Relaxed structures: P63/mmc Hf(0001) on Pnma PdGe(111)

11 cells of Hf(0001) on 2 of PdGe(111), with [5-4-10] along [10-1]; the film is strained by +1.5% and −3.7% in the plane and +0.2% along its normal. The learned potential PET-MAD placed the film on the substrate, for up to three pairs of terminations. DFT then relaxed up to 6 Å on each side of the interface, with the rest of the substrate held and the rest of the film rigid, and the same atoms of each slab alone.

The interface (Ge40Hf55Pd40), relaxed in r2SCAN+rVV10:
135
Lattice="4.9218 6.9804 0 -8.5872 6.9804 0 0 0 38.4" pbc="T T F"
Pd -4.385 3.693 7.032
Pd 2.37 3.693 7.032
Pd -5.174 7.846 7.375
Pd 1.581 7.846 7.375
Ge -0.972 1.365 7.74
Ge -2.805 8.346 7.74
Ge -2.503 4.627 8.168
Ge -5.38 5.603 8.186
Ge 1.374 5.603 8.186
Pd -7.748 6.575 8.195
Pd -0.993 6.575 8.195
Ge -4.335 11.607 8.168
Pd -0.203 3.686 8.495
Pd -2.036 10.667 8.495
Ge -6.921 8.978 8.632
Ge -0.166 8.978 8.632
Pd -2.528 2.427 9.57
Pd -4.36 9.408 9.57
Pd -3.49 6.621 9.688
Pd 3.265 6.621 9.688
Ge -7.8 7.012 10.592
Ge -1.045 7.012 10.592
Pd -5.917 5.311 10.773
Pd 0.838 5.311 10.773
Ge -0.708 3.372 10.945
Ge -3.474 4.42 10.909
Ge -2.541 10.353 10.945
Ge -5.307 11.4 10.909
Pd 1.717 2.466 11.13
Pd -0.115 9.446 11.13
Ge -5.041 7.698 11.316
Ge 1.713 7.698 11.316
Pd -0.765 1.145 12.147
Pd -2.597 8.126 12.147
Pd -1.644 5.316 12.446
Pd -3.477 12.296 12.446
Ge -5.949 5.728 13.27
Ge 0.806 5.728 13.27
Pd -4.105 3.999 13.482
Pd 2.649 3.999 13.482
Ge 1.079 2.069 13.624
Ge -0.754 9.05 13.624
Ge -1.655 3.1 13.68
Ge -3.488 10.08 13.68
Pd -5.058 8.15 13.822
Pd 1.696 8.15 13.822
Ge -3.215 6.421 14.035
Ge 3.54 6.421 14.035
Pd -0.789 6.813 14.825
Pd -7.511 6.824 14.878
Pd 0.211 4.025 15.135
Pd -1.65 11.007 15.09
Ge -4.104 4.408 15.973
Ge 2.693 4.425 15.977
Pd -2.228 2.699 16.246
Ge 1.091 7.725 16.286
Ge -5.647 7.868 16.295
Pd -4.023 9.706 16.345
Ge 0.208 1.821 16.399
Ge -1.644 8.775 16.366
Pd -3.201 6.84 16.606
Pd 3.531 6.884 16.551
Ge -1.394 5.096 16.652
Ge -3.222 12.103 16.71
Pd -5.737 5.67 17.356
Pd 1.104 5.553 17.558
Pd 0.225 9.605 17.776
Pd -6.537 9.772 17.909
Pd -0.372 1.43 18.944
Pd -2.291 8.528 18.939
Ge -2.523 2.973 18.985
Ge 3.011 6.302 19.048
Ge 0.039 7.415 19.043
Ge -4.15 10.181 18.98
Pd -1.671 5.508 19.08
Ge -3.954 6.58 19.123
Ge -6.463 7.609 19.144
Ge 0.247 3.907 19.227
Pd -3.129 12.495 19.189
Ge -0.759 11.216 19.352
Hf 0.891 5.865 21.175
Hf -4.625 8.383 21.237
Hf 0.649 9.089 21.152
Hf 1.201 2.561 21.331
Hf -4.939 11.54 21.322
Hf -1.583 3.836 21.43
Hf -1.855 7.141 21.387
Hf 3.456 7.712 21.396
Hf -2.182 10.345 21.421
Hf -4.322 5.205 21.503
Hf -7.208 6.492 21.578
Hf 1.846 4.282 23.793
Hf -0.898 5.524 23.823
Hf 1.599 7.419 23.751
Hf -1.083 8.755 23.809
Hf -3.935 9.966 23.843
Hf -0.618 2.308 23.861
Hf -3.445 3.542 23.851
Hf -3.675 6.84 23.89
Hf -6.409 8.122 23.915
Hf -1.311 11.871 23.919
Hf -4.173 13.101 23.867
Hf 1.148 2.678 26.412
Hf -1.641 3.947 26.412
Hf -4.431 5.216 26.412
Hf 0.929 5.851 26.412
Hf -7.22 6.485 26.412
Hf -1.86 7.12 26.412
Hf 3.5 7.754 26.412
Hf -4.65 8.389 26.412
Hf 0.71 9.023 26.412
Hf -2.079 10.293 26.412
Hf -4.869 11.562 26.412
Hf -0.678 2.371 28.98
Hf -3.467 3.64 28.98
Hf 1.892 4.275 28.98
Hf -0.897 5.544 28.98
Hf -3.686 6.813 28.98
Hf 1.673 7.448 28.98
Hf -6.476 8.082 28.98
Hf -1.116 8.717 28.98
Hf -3.905 9.986 28.98
Hf -1.335 11.89 28.98
Hf -4.124 13.159 28.98
Hf 1.128 2.652 31.409
Hf -1.661 3.921 31.409
Hf -4.45 5.19 31.409
Hf 0.909 5.825 31.409
Hf -7.24 6.459 31.409
Hf -1.88 7.094 31.409
Hf 3.48 7.728 31.409
Hf -4.67 8.363 31.409
Hf 0.69 8.998 31.409
Hf -2.099 10.267 31.409
Hf -4.888 11.536 31.409

The strained slab of P63/mmc Hf(0001) alone (Hf55), relaxed in r2SCAN+rVV10:
55
Lattice="4.9218 6.9804 0 -8.5872 6.9804 0 0 0 23.04" pbc="T T F"
Hf 1.098 2.654 6.545
Hf -1.691 3.923 6.545
Hf -4.48 5.193 6.546
Hf 0.879 5.828 6.546
Hf -7.27 6.461 6.545
Hf -1.91 7.095 6.545
Hf 3.449 7.731 6.546
Hf -4.699 8.367 6.546
Hf 0.661 9 6.545
Hf -2.13 10.269 6.545
Hf -4.918 11.538 6.545
Hf -0.712 2.347 8.935
Hf -3.502 3.615 8.935
Hf 1.858 4.25 8.934
Hf -0.932 5.519 8.935
Hf -3.721 6.789 8.935
Hf 1.639 7.423 8.935
Hf -6.51 8.057 8.934
Hf -1.15 8.692 8.933
Hf -3.94 9.962 8.936
Hf -1.37 11.865 8.935
Hf -4.159 13.134 8.934
Hf 1.121 2.678 11.519
Hf -1.668 3.947 11.519
Hf -4.457 5.216 11.519
Hf 0.902 5.851 11.519
Hf -7.247 6.486 11.519
Hf -1.887 7.12 11.519
Hf 3.473 7.755 11.519
Hf -4.676 8.389 11.519
Hf 0.683 9.024 11.519
Hf -2.106 10.293 11.519
Hf -4.896 11.562 11.519
Hf -0.705 2.371 14.087
Hf -3.494 3.641 14.087
Hf 1.865 4.275 14.087
Hf -0.924 5.544 14.087
Hf -3.713 6.814 14.087
Hf 1.646 7.448 14.087
Hf -6.503 8.083 14.087
Hf -1.143 8.717 14.087
Hf -3.932 9.986 14.087
Hf -1.362 11.89 14.087
Hf -4.151 13.159 14.087
Hf 1.101 2.652 16.516
Hf -1.688 3.921 16.516
Hf -4.477 5.191 16.516
Hf 0.882 5.825 16.516
Hf -7.267 6.46 16.516
Hf -1.907 7.094 16.516
Hf 3.453 7.729 16.516
Hf -4.696 8.363 16.516
Hf 0.663 8.998 16.516
Hf -2.126 10.267 16.516
Hf -4.915 11.536 16.516

The interface (Ge40Hf55Pd40), relaxed in r2SCAN+rVV10:
135
Lattice="4.9218 6.9804 0 -8.5872 6.9804 0 0 0 38.4" pbc="T T F"
Pd -5.167 7.631 7.182
Pd 1.587 7.631 7.182
Ge -0.948 1.217 7.46
Ge -2.781 8.197 7.46
Ge -2.673 4.598 7.798
Ge -5.219 5.316 7.758
Ge 1.536 5.316 7.758
Ge -4.505 11.578 7.798
Pd -7.721 6.42 7.889
Pd -0.967 6.42 7.889
Pd -0.181 3.592 8.105
Pd -2.013 10.573 8.105
Ge -6.908 8.922 8.272
Ge -0.154 8.922 8.272
Pd -2.577 2.433 9.17
Pd -4.41 9.413 9.17
Pd -3.465 6.622 9.446
Pd 3.29 6.622 9.446
Ge -7.789 7.026 10.228
Ge -1.034 7.026 10.228
Pd -5.932 5.29 10.407
Pd 0.822 5.29 10.407
Ge -0.727 3.355 10.558
Ge -3.486 4.388 10.565
Ge -2.559 10.335 10.558
Ge -5.319 11.368 10.565
Pd 1.702 2.452 10.803
Pd -0.13 9.432 10.803
Ge -5.052 7.697 10.974
Ge 1.702 7.697 10.974
Pd -0.768 1.149 11.828
Pd -2.601 8.129 11.828
Pd -1.644 5.316 12.093
Pd -3.477 12.296 12.093
Ge -5.949 5.728 12.916
Ge 0.806 5.728 12.916
Pd -4.105 3.999 13.128
Pd 2.649 3.999 13.128
Ge 1.079 2.069 13.27
Ge -1.655 3.1 13.326
Ge -0.754 9.05 13.27
Ge -3.488 10.08 13.326
Pd -5.058 8.15 13.468
Pd 1.696 8.15 13.468
Ge -3.215 6.421 13.681
Ge 3.54 6.421 13.681
Pd -7.537 6.817 14.491
Pd -0.777 6.816 14.483
Pd 0.21 4.061 14.756
Pd -1.619 11.014 14.817
Ge -4.061 4.467 15.611
Ge 2.689 4.482 15.633
Pd -4.08 9.699 15.787
Pd -2.2 2.75 15.869
Ge 1.132 7.8 15.939
Ge -1.768 8.727 15.938
Ge 0.232 1.842 16.009
Ge -5.644 7.706 15.95
Pd -3.227 6.82 16.223
Pd 3.608 6.932 16.304
Ge -1.266 5.178 16.432
Ge -3.19 12.108 16.378
Pd 1.177 5.672 17.175
Pd 0.026 9.676 17.163
Pd -5.555 5.59 17.314
Pd -6.45 9.651 17.347
Ge -2.038 3.307 18.387
Pd -2.147 8.332 18.643
Pd -0.216 1.712 18.744
Pd -3.098 12.845 18.746
Ge -3.683 6.304 18.938
Ge 2.869 7.031 18.883
Ge -6.366 7.611 18.877
Ge -4.341 9.407 18.896
Ge -1.706 10.835 18.941
Pd 3.2 4.624 18.989
Pd -1.186 5.638 18.951
Ge 0.328 7.85 18.968
Ge 0.803 4.043 19.058
Pd -4.151 3.819 19.41
Hf -5.961 5.892 21.064
Hf 1.964 8.624 21.101
Hf -6.279 9.306 21.082
Hf -0.157 0.299 21.184
Hf -3.492 7.97 21.243
Hf -3.623 11.084 21.18
Hf -0.495 3.537 21.315
Hf 2.077 5.446 21.304
Hf -0.646 6.768 21.385
Hf -0.862 9.771 21.372
Hf -3.127 4.931 21.477
Hf -5.316 7.606 23.598
Hf 0.572 1.954 23.671
Hf 2.931 7.049 23.721
Hf -2.703 9.553 23.741
Hf -5.471 10.768 23.663
Hf -2.886 12.7 23.66
Hf -2.24 3.168 23.762
Hf -5.058 4.529 23.758
Hf 0.298 5.106 23.764
Hf -2.427 6.503 23.829
Hf 0.204 8.306 23.799
Hf -0.194 0.368 26.293
Hf -0.413 3.541 26.293
Hf -3.203 4.81 26.293
Hf 2.157 5.444 26.293
Hf -5.992 6.079 26.293
Hf -0.632 6.713 26.293
Hf -3.421 7.983 26.293
Hf 1.938 8.617 26.293
Hf -6.211 9.252 26.293
Hf -0.851 9.886 26.293
Hf -3.64 11.155 26.293
Hf 0.55 1.965 28.861
Hf -2.239 3.234 28.861
Hf -5.029 4.503 28.861
Hf 0.331 5.138 28.861
Hf -2.458 6.407 28.861
Hf 2.902 7.041 28.861
Hf -5.248 7.676 28.861
Hf 0.112 8.311 28.861
Hf -2.677 9.58 28.861
Hf -5.467 10.849 28.861
Hf -2.896 12.753 28.861
Hf -0.214 0.342 31.289
Hf -0.433 3.515 31.289
Hf -3.222 4.784 31.289
Hf 2.137 5.418 31.289
Hf -6.012 6.053 31.289
Hf -0.652 6.688 31.289
Hf -3.441 7.957 31.289
Hf 1.918 8.591 31.289
Hf -6.231 9.226 31.289
Hf -0.871 9.86 31.289
Hf -3.66 11.13 31.289

The interface (Ge40Hf55Pd40), relaxed in r2SCAN+rVV10:
135
Lattice="4.9218 6.9804 0 -8.5872 6.9804 0 0 0 38.4" pbc="T T F"
Ge -2.645 2.55 7.133
Ge -4.478 9.53 7.133
Ge -4.471 5.892 7.307
Ge 2.284 5.892 7.307
Ge -7.104 6.793 7.405
Ge -0.349 6.793 7.405
Pd -2.729 7.706 7.468
Pd 4.025 7.706 7.468
Pd -1.918 4.901 7.713
Pd -3.751 11.881 7.713
Ge -0.019 3.201 7.769
Ge -1.851 10.182 7.769
Pd -4.429 3.682 8.604
Pd 2.326 3.682 8.604
Pd -5.313 7.911 8.953
Pd 1.441 7.911 8.953
Ge -1.004 1.35 9.787
Ge -2.836 8.331 9.787
Pd -7.756 6.567 9.997
Pd -1.002 6.567 9.997
Ge -2.572 4.626 10.084
Ge -5.297 5.665 10.071
Ge 1.458 5.665 10.071
Ge -4.405 11.606 10.084
Pd -0.119 3.754 10.358
Pd -1.951 10.734 10.358
Ge -6.876 9.003 10.49
Ge -0.122 9.003 10.49
Pd -2.601 2.427 11.376
Pd -4.434 9.407 11.376
Pd -3.486 6.602 11.639
Pd 3.268 6.602 11.639
Ge -7.781 7.021 12.457
Ge -1.027 7.021 12.457
Pd -5.938 5.291 12.67
Pd 0.817 5.291 12.67
Ge -0.754 3.362 12.812
Ge -2.586 10.342 12.812
Ge -3.488 4.392 12.868
Ge -5.321 11.372 12.868
Pd 1.696 2.462 13.01
Pd -0.137 9.443 13.01
Ge -5.047 7.713 13.222
Ge 1.707 7.713 13.222
Pd -0.765 1.145 14.046
Pd -2.597 8.126 14.046
Pd -1.608 5.326 14.34
Pd -3.479 12.293 14.302
Ge -5.951 5.68 15.173
Ge 0.799 5.742 15.207
Pd -4.082 3.984 15.301
Pd 2.627 3.973 15.291
Ge 1.052 2.049 15.613
Ge -1.587 3.108 15.593
Ge -0.748 9.019 15.564
Ge -3.482 10.089 15.62
Pd -5.026 8.149 15.747
Pd 1.707 8.159 15.733
Ge -3.127 6.479 15.933
Ge 3.592 6.458 15.916
Pd -7.481 6.774 16.716
Pd -0.738 6.816 16.896
Pd 0.236 4.02 17.079
Pd -1.638 10.925 17.055
Ge 2.808 4.5 17.696
Ge -4.003 4.705 17.695
Pd -2.279 2.889 18.033
Ge -5.825 7.913 18.181
Ge 1.138 7.998 18.331
Pd -4.053 9.697 18.275
Pd 3.69 6.767 18.396
Ge -1.676 8.683 18.475
Pd -3.352 6.954 18.55
Ge -3.211 11.973 18.82
Ge -1.315 5.165 18.874
Pd 1.212 5.765 19.099
Ge -0.37 1.88 19.236
Pd -5.814 5.726 19.17
Pd 1.851 2.906 19.297
Pd 0.087 10.112 19.339
Hf -5.139 8.083 21.027
Hf -2.462 9.968 21.005
Hf -2.194 3.523 21.094
Hf 2.968 7.418 21.138
Hf -5.253 11.319 21.062
Hf -2.351 6.701 21.165
Hf -2.815 13.221 21.225
Hf 0.235 8.45 21.3
Hf -4.884 4.89 21.431
Hf 0.366 5.358 21.423
Hf 0.608 2.353 21.63
Hf -4.381 9.627 23.559
Hf -1.454 5.075 23.703
Hf 3.994 5.872 23.677
Hf -4.143 6.536 23.725
Hf -1.612 8.358 23.672
Hf -1.9 11.482 23.666
Hf -1.261 1.977 23.808
Hf -3.956 3.216 23.762
Hf 1.534 3.981 23.813
Hf 1.187 7.057 23.779
Hf -6.869 7.644 23.763
Hf 0.663 2.324 26.275
Hf -2.126 3.593 26.275
Hf -4.916 4.862 26.275
Hf 0.444 5.497 26.275
Hf -2.345 6.766 26.275
Hf 3.015 7.401 26.275
Hf -5.135 8.035 26.275
Hf 0.225 8.67 26.275
Hf -2.564 9.939 26.275
Hf -5.354 11.208 26.275
Hf -2.783 13.112 26.275
Hf -1.163 2.017 28.842
Hf -3.952 3.286 28.842
Hf 1.407 3.921 28.842
Hf -1.382 5.19 28.842
Hf 3.978 5.825 28.842
Hf -4.171 6.459 28.842
Hf 1.188 7.094 28.842
Hf -6.961 7.728 28.842
Hf -1.601 8.363 28.842
Hf -4.39 9.632 28.842
Hf -1.82 11.536 28.842
Hf 0.643 2.298 31.271
Hf -2.146 3.567 31.271
Hf -4.936 4.836 31.271
Hf 0.424 5.471 31.271
Hf -2.365 6.74 31.271
Hf 2.995 7.375 31.271
Hf -5.154 8.009 31.271
Hf 0.205 8.644 31.271
Hf -2.584 9.913 31.271
Hf -5.373 11.182 31.271
Hf -2.803 13.086 31.271
